Relaxed structures: P-3m1 MgO2H2(0001) on C2/m Ga4GeO8(201)

5 cells of MgO2H2(0001) on 1 of Ga4GeO8(201), with [11-20] along [010]; the film is strained by +2.4% and −3.6% in the plane and +0.8% along its normal. The learned potential PET-MAD placed the film on the substrate, for up to three pairs of terminations. DFT then relaxed up to 6 Å on each side of the interface, with the rest of the substrate held and the rest of the film rigid, and the same atoms of each slab alone.

The interface (24 Ga, 6 Ge, 40 H, 20 Mg and 88 O atoms), relaxed in r2SCAN+rVV10:
178
Lattice="3.0071 0 0 1.5036 13.8361 0 0 0 51.84" pbc="T T F"
O 3.008 10.016 6.586
Ga 1.504 8.829 7.174
O 1.504 4.818 7.278
O 3.008 7.577 7.309
O 1.505 12.401 7.637
O 1.505 1.257 7.893
Ga 1.503 3.169 8.085
Ga 3.006 5.902 8.139
Ge 3.008 11.113 8.082
Ga 3.008 0.234 8.466
O 1.504 10.043 8.659
O 3.007 3.341 9.106
O 1.501 6.092 9.429
O 3.006 11.93 9.736
O 3.007 0.3 10.37
Ga 1.503 12.028 10.882
Ga 3.007 3.532 10.961
O 3.006 7.678 11.071
Ge 1.503 6.463 11.236
O 1.504 2.657 11.342
O 3.007 5.251 11.482
O 1.503 10.241 11.606
Ga 1.503 0.764 11.683
Ga 3.007 9.282 11.968
O 3.007 12.616 12.108
O 3.007 1.077 12.847
O 1.504 6.703 13.083
O 3.007 9.001 13.822
Ga 3.007 12.334 13.962
Ga 3.007 6.976 14.244
O 1.504 11.392 14.377
O 1.504 2.59 14.484
Ge 3.007 1.358 14.657
O 1.504 0.126 14.83
O 3.007 5.16 14.938
Ga 1.504 9.576 15.07
Ga 1.504 4.218 15.353
O 1.504 7.551 15.492
O 3.007 9.849 16.232
O 3.007 1.638 16.467
O 1.504 3.936 17.207
Ga 1.504 7.27 17.346
Ga 1.504 1.911 17.629
O 3.007 6.327 17.762
O 1.504 11.362 17.869
Ge 3.007 10.129 18.042
O 1.504 8.897 18.215
O 1.504 0.095 18.322
Ga 3.007 4.511 18.455
Ga 1.504 12.989 18.738
O 3.007 2.486 18.877
O 1.504 4.784 19.617
O 3.007 10.41 19.852
O 1.504 12.707 20.591
Ga 3.007 2.205 20.731
Ga 1.504 10.716 21.018
O 1.503 1.25 21.08
O 3.008 6.22 21.281
O 1.504 8.829 21.405
Ge 1.504 5 21.486
O 3.008 3.798 21.625
Ga 3.008 7.948 21.793
Ga 3.003 13.295 21.799
O 3.008 11.189 22.332
O 1.498 13.474 22.912
O 1.505 5.277 23.322
O 3.009 8.085 23.653
O 1.481 1.495 24.154
Ga 3.017 11.199 24.242
Ge 2.988 0.398 24.563
Ga 3.008 5.426 24.601
Ga 1.505 8.24 24.685
O 1.514 10.171 24.815
O 3.008 12.879 25
O 1.494 6.566 25.461
O 2.998 3.826 25.582
Ga 1.503 2.563 25.895
O 2.966 1.23 26.168
H 2.378 10.593 27.218
H 2.608 4.863 27.324
H 1.091 7.292 27.31
H 3.958 13.484 27.389
H 0.667 1.664 27.658
O 1.278 2.337 28.019
O 0.998 7.688 28.184
O 2.482 10.528 28.168
O 2.528 4.979 28.275
O 3.965 13.352 28.342
Mg 3.991 9.537 29.151
Mg 1.027 4.073 29.266
Mg 2.513 6.792 29.268
Mg 2.46 12.31 29.255
Mg 2.393 1.226 29.449
O 2.495 8.634 30.246
O 2.531 3.064 30.298
O 3.966 11.37 30.291
O 0.909 0.34 30.421
O 1.014 5.851 30.36
H 2.514 8.679 31.205
H 3.975 11.324 31.249
H 2.573 3.124 31.258
H 1.004 5.892 31.32
H 0.917 0.342 31.383
H 1.028 2.134 31.925
H 2.488 4.938 31.923
H 1.002 7.678 31.923
H 2.481 10.426 31.923
H 3.97 13.13 31.928
O 0.987 2.156 32.883
O 2.49 4.923 32.883
O 0.987 7.691 32.883
O 2.49 10.458 32.883
O 3.994 13.225 32.883
Mg 2.491 1.217 33.928
Mg 0.987 3.984 33.928
Mg 2.491 6.751 33.928
Mg 3.994 9.518 33.928
Mg 2.491 12.285 33.928
O 0.987 0.277 34.971
O 2.49 3.044 34.971
O 0.987 5.811 34.971
O 2.49 8.578 34.971
O 3.994 11.346 34.971
H 0.989 0.302 35.934
H 2.493 3.07 35.934
H 0.99 5.837 35.934
H 2.493 8.604 35.934
H 3.997 11.371 35.934
H 0.99 2.128 36.528
H 2.494 4.895 36.528
H 0.99 7.663 36.528
H 2.494 10.43 36.528
H 3.997 13.197 36.528
O 0.987 2.156 37.492
O 2.49 4.923 37.492
O 0.987 7.691 37.492
O 2.49 10.458 37.492
O 3.994 13.225 37.492
Mg 2.491 1.217 38.536
Mg 0.987 3.984 38.536
Mg 2.491 6.751 38.536
Mg 3.994 9.518 38.536
Mg 2.491 12.285 38.536
O 0.987 0.277 39.579
O 2.49 3.044 39.579
O 0.987 5.811 39.579
O 2.49 8.578 39.579
O 3.994 11.346 39.579
H 0.989 0.302 40.543
H 2.493 3.07 40.543
H 0.99 5.837 40.543
H 2.493 8.604 40.543
H 3.997 11.371 40.543
H 0.984 2.113 41.179
H 2.488 4.88 41.179
H 0.984 7.647 41.179
H 2.488 10.414 41.179
H 3.991 13.181 41.179
O 0.984 2.147 42.137
O 2.487 4.914 42.137
O 0.984 7.682 42.137
O 2.487 10.449 42.137
O 3.991 13.216 42.137
Mg 2.487 1.207 43.188
Mg 0.984 3.974 43.188
Mg 2.487 6.741 43.188
Mg 3.991 9.508 43.188
Mg 2.487 12.275 43.188
O 0.984 0.261 44.216
O 2.487 3.028 44.216
O 0.984 5.795 44.216
O 2.487 8.562 44.216
O 3.991 11.33 44.216
H 0.99 0.292 45.171
H 2.494 3.059 45.171
H 0.99 5.827 45.171
H 2.494 8.594 45.171
H 3.997 11.361 45.171

The slab of C2/m Ga4GeO8(201) alone (24 Ga, 6 Ge and 48 O atoms), relaxed in r2SCAN+rVV10:
78
Lattice="3.0071 0 0 1.5036 13.8361 0 0 0 33.6" pbc="T T F"
O 3.008 10.016 7.038
Ga 1.504 8.829 7.625
O 1.504 4.818 7.729
O 3.008 7.577 7.761
O 1.505 12.401 8.089
O 1.505 1.257 8.344
Ga 1.503 3.169 8.536
Ge 3.008 11.113 8.533
Ga 3.006 5.902 8.59
Ga 3.008 0.234 8.917
O 1.504 10.043 9.111
O 3.007 3.341 9.558
O 1.501 6.092 9.88
O 3.006 11.93 10.188
O 3.007 0.3 10.822
Ga 1.503 12.028 11.334
Ga 3.007 3.532 11.412
O 3.006 7.678 11.523
Ge 1.503 6.463 11.688
O 1.504 2.657 11.794
O 3.007 5.251 11.933
Ga 1.503 0.764 12.135
O 1.503 10.241 12.057
Ga 3.007 9.282 12.42
O 3.007 12.616 12.559
O 3.007 1.077 13.299
O 1.504 6.703 13.534
O 3.007 9.001 14.274
Ga 3.007 12.334 14.413
Ga 3.007 6.976 14.696
O 1.504 11.392 14.828
O 1.504 2.59 14.936
Ge 3.007 1.358 15.109
O 1.504 0.126 15.282
O 3.007 5.16 15.389
Ga 1.504 9.576 15.522
Ga 1.504 4.218 15.804
O 1.504 7.551 15.944
O 3.007 9.849 16.683
O 3.007 1.638 16.919
O 1.504 3.936 17.658
Ga 1.504 7.27 17.798
Ga 1.504 1.911 18.08
O 3.007 6.327 18.213
O 1.504 11.362 18.32
Ge 3.007 10.129 18.493
O 1.504 8.897 18.666
O 1.504 0.095 18.774
Ga 3.007 4.511 18.907
Ga 1.504 12.989 19.189
O 3.007 2.486 19.328
O 1.504 4.784 20.068
O 3.007 10.41 20.303
O 1.504 12.707 21.043
Ga 3.007 2.205 21.182
O 1.504 1.244 21.542
Ga 1.504 10.723 21.463
O 3.008 6.232 21.67
O 1.504 8.835 21.813
Ge 1.504 5.022 21.917
O 3.007 3.805 22.08
Ga 3.008 7.953 22.184
Ga 3.007 13.292 22.265
O 3.007 11.195 22.777
O 1.504 13.406 23.411
O 1.504 5.39 23.722
O 3.008 8.144 24.043
O 1.504 1.46 24.49
Ga 3.008 11.265 24.681
Ga 3.008 5.593 25.008
Ge 3.008 0.387 25.062
Ga 1.505 8.328 25.062
O 1.505 10.24 25.236
O 3.008 12.937 25.508
O 3.008 3.917 25.837
O 1.505 6.675 25.863
Ga 1.504 2.671 25.978
O 3.007 1.478 26.561

The strained slab of P-3m1 MgO2H2(0001) alone (40 H, 20 Mg and 40 O atoms), relaxed in r2SCAN+rVV10:
100
Lattice="3.0071 0 0 1.5036 13.8361 0 0 0 32" pbc="T T F"
H 0.983 2.041 7.058
H 2.487 4.808 7.059
H 0.984 7.576 7.059
H 2.487 10.343 7.059
H 3.991 13.11 7.059
O 0.981 2.083 8.013
O 2.485 4.85 8.013
O 0.981 7.617 8.014
O 2.485 10.385 8.014
O 3.988 13.152 8.013
Mg 2.485 1.139 9.05
Mg 0.981 3.906 9.05
Mg 2.485 6.673 9.05
Mg 3.988 9.441 9.05
Mg 2.485 12.208 9.05
O 0.981 0.2 10.097
O 2.485 2.967 10.097
O 0.981 5.734 10.097
O 2.485 8.502 10.097
O 3.988 11.269 10.097
H 0.98 0.231 11.057
H 2.483 2.998 11.057
H 0.98 5.765 11.057
H 2.483 8.532 11.057
H 3.987 11.3 11.057
H 0.979 2.039 11.69
H 2.482 4.807 11.69
H 0.979 7.574 11.69
H 2.482 10.341 11.69
H 3.986 13.108 11.69
O 0.979 2.068 12.65
O 2.482 4.836 12.65
O 0.979 7.603 12.65
O 2.482 10.37 12.65
O 3.986 13.137 12.65
Mg 2.483 1.129 13.694
Mg 0.98 3.896 13.694
Mg 2.483 6.663 13.694
Mg 3.987 9.431 13.694
Mg 2.483 12.198 13.694
O 0.979 0.189 14.737
O 2.483 2.957 14.737
O 0.979 5.724 14.737
O 2.483 8.491 14.737
O 3.986 11.258 14.737
H 0.982 0.215 15.701
H 2.485 2.982 15.701
H 0.982 5.749 15.701
H 2.485 8.516 15.701
H 3.989 11.284 15.701
H 0.982 2.041 16.294
H 2.486 4.808 16.294
H 0.982 7.575 16.294
H 2.486 10.342 16.294
H 3.99 13.109 16.294
O 0.979 2.068 17.259
O 2.482 4.836 17.259
O 0.979 7.603 17.259
O 2.482 10.37 17.259
O 3.986 13.137 17.259
Mg 2.483 1.129 18.303
Mg 0.98 3.896 18.303
Mg 2.483 6.663 18.303
Mg 3.987 9.431 18.303
Mg 2.483 12.198 18.303
O 0.979 0.189 19.346
O 2.483 2.957 19.346
O 0.979 5.724 19.346
O 2.483 8.491 19.346
O 3.986 11.258 19.346
H 0.982 0.215 20.309
H 2.485 2.982 20.309
H 0.982 5.749 20.309
H 2.485 8.516 20.309
H 3.989 11.284 20.309
H 0.976 2.025 20.946
H 2.48 4.792 20.946
H 0.976 7.56 20.946
H 2.48 10.327 20.946
H 3.983 13.094 20.946
O 0.976 2.06 21.904
O 2.48 4.827 21.904
O 0.976 7.594 21.904
O 2.48 10.361 21.904
O 3.983 13.129 21.904
Mg 2.479 1.119 22.954
Mg 0.976 3.886 22.954
Mg 2.479 6.654 22.954
Mg 3.983 9.421 22.954
Mg 2.479 12.188 22.954
O 0.976 0.173 23.983
O 2.48 2.941 23.983
O 0.976 5.708 23.983
O 2.48 8.475 23.983
O 3.983 11.242 23.983
H 0.982 0.205 24.938
H 2.486 2.972 24.938
H 0.982 5.739 24.938
H 2.486 8.506 24.938
H 3.989 11.273 24.938
